Relaxed structures: Pt(111) on CeO2(111) (fluorite structure)

The metal film is strained to fit the substrate, and the learned potential PET-MAD placed it. DFT then relaxed the substrate's upper half and the film's two nearest planes, with the rest of the film rigid.

The substrate's slab alone (21 Ce and 42 O atoms), relaxed in r2SCAN+rVV10:
63
Lattice="-1.9166 9.959 0 -7.6665 -6.6394 0 0 0 27.7158" pbc="T T F"
O -7.668 -4.427 5.5
O -5.751 -1.107 5.5
O -1.918 -1.107 5.5
O -7.668 2.213 5.5
O -3.835 2.213 5.5
O -5.751 5.533 5.5
O -1.918 5.532 5.5
Ce -7.668 -2.213 6.263
Ce -3.835 -2.213 6.263
Ce -5.751 1.107 6.263
Ce -1.918 1.107 6.263
Ce -7.668 4.426 6.263
Ce -3.835 4.426 6.263
Ce -1.918 7.746 6.263
O -5.751 -3.32 7.05
O -7.668 0 7.05
O -3.834 0 7.05
O -0.001 0 7.05
O -5.751 3.319 7.05
O -1.918 3.319 7.05
O -3.834 6.639 7.05
O -7.668 -2.214 8.576
O -3.834 -2.214 8.576
O -5.751 1.106 8.576
O -1.918 1.106 8.576
O -7.668 4.426 8.576
O -3.834 4.426 8.576
O -1.918 7.745 8.576
Ce -5.75 -3.32 9.373
Ce -7.667 0 9.373
Ce -3.833 0 9.373
Ce 0 0 9.373
Ce -5.75 3.32 9.373
Ce -1.917 3.32 9.373
Ce -3.833 6.639 9.373
O -7.668 -4.427 10.169
O -5.751 -1.107 10.169
O -1.918 -1.107 10.169
O -7.668 2.212 10.169
O -3.834 2.212 10.169
O -5.751 5.532 10.169
O -1.918 5.532 10.169
O -5.751 -3.32 11.693
O -7.668 -0.001 11.693
O -3.835 -0.001 11.693
O -0.001 -0.001 11.693
O -5.751 3.319 11.693
O -1.918 3.319 11.693
O -3.835 6.639 11.693
Ce -7.668 -4.427 12.481
Ce -5.752 -1.107 12.481
Ce -1.918 -1.107 12.481
Ce -7.668 2.213 12.481
Ce -3.835 2.213 12.481
Ce -5.752 5.532 12.481
Ce -1.918 5.532 12.481
O -7.668 -2.214 13.244
O -3.835 -2.214 13.244
O -5.751 1.106 13.244
O -1.918 1.106 13.244
O -7.668 4.426 13.244
O -3.835 4.426 13.244
O -1.918 7.745 13.244

The strained film alone (52 Pt atoms), relaxed in r2SCAN+rVV10:
52
Lattice="-1.9166 9.959 0 -7.6665 -6.6394 0 0 0 27.7158" pbc="T T F"
Pt -7.728 -4.728 15.607
Pt -3.305 -2.685 15.607
Pt -6.106 -2.43 15.607
Pt -1.683 -0.387 15.607
Pt -4.484 -0.132 15.607
Pt -7.285 0.124 15.607
Pt -2.862 2.166 15.607
Pt -5.664 2.422 15.607
Pt -8.465 2.677 15.607
Pt -1.241 4.465 15.607
Pt -4.042 4.72 15.607
Pt -6.843 4.975 15.607
Pt -2.42 7.018 15.607
Pt -4.778 -3.364 17.848
Pt -7.579 -3.109 17.848
Pt -3.156 -1.066 17.848
Pt -5.957 -0.81 17.848
Pt -8.758 -0.555 17.848
Pt -1.534 1.232 17.848
Pt -4.335 1.488 17.848
Pt -7.136 1.743 17.848
Pt -2.713 3.786 17.848
Pt -5.515 4.041 17.848
Pt -8.316 4.297 17.848
Pt -3.893 6.34 17.848
Pt -2.271 8.638 17.848
Pt -6.25 -4.043 20.048
Pt -4.628 -1.745 20.048
Pt -7.429 -1.489 20.048
Pt -0.205 0.298 20.048
Pt -3.006 0.554 20.048
Pt -5.808 0.809 20.048
Pt -8.609 1.064 20.048
Pt -1.385 2.852 20.048
Pt -4.186 3.107 20.048
Pt -6.987 3.363 20.048
Pt -2.564 5.406 20.048
Pt -5.365 5.661 20.048
Pt -3.744 7.959 20.048
Pt -7.724 -4.724 22.314
Pt -3.301 -2.681 22.314
Pt -6.102 -2.425 22.314
Pt -1.679 -0.383 22.314
Pt -4.481 -0.127 22.314
Pt -7.282 0.128 22.314
Pt -2.859 2.171 22.314
Pt -5.66 2.426 22.314
Pt -8.461 2.682 22.314
Pt -1.237 4.469 22.314
Pt -4.038 4.725 22.314
Pt -6.84 4.98 22.314
Pt -2.417 7.023 22.314
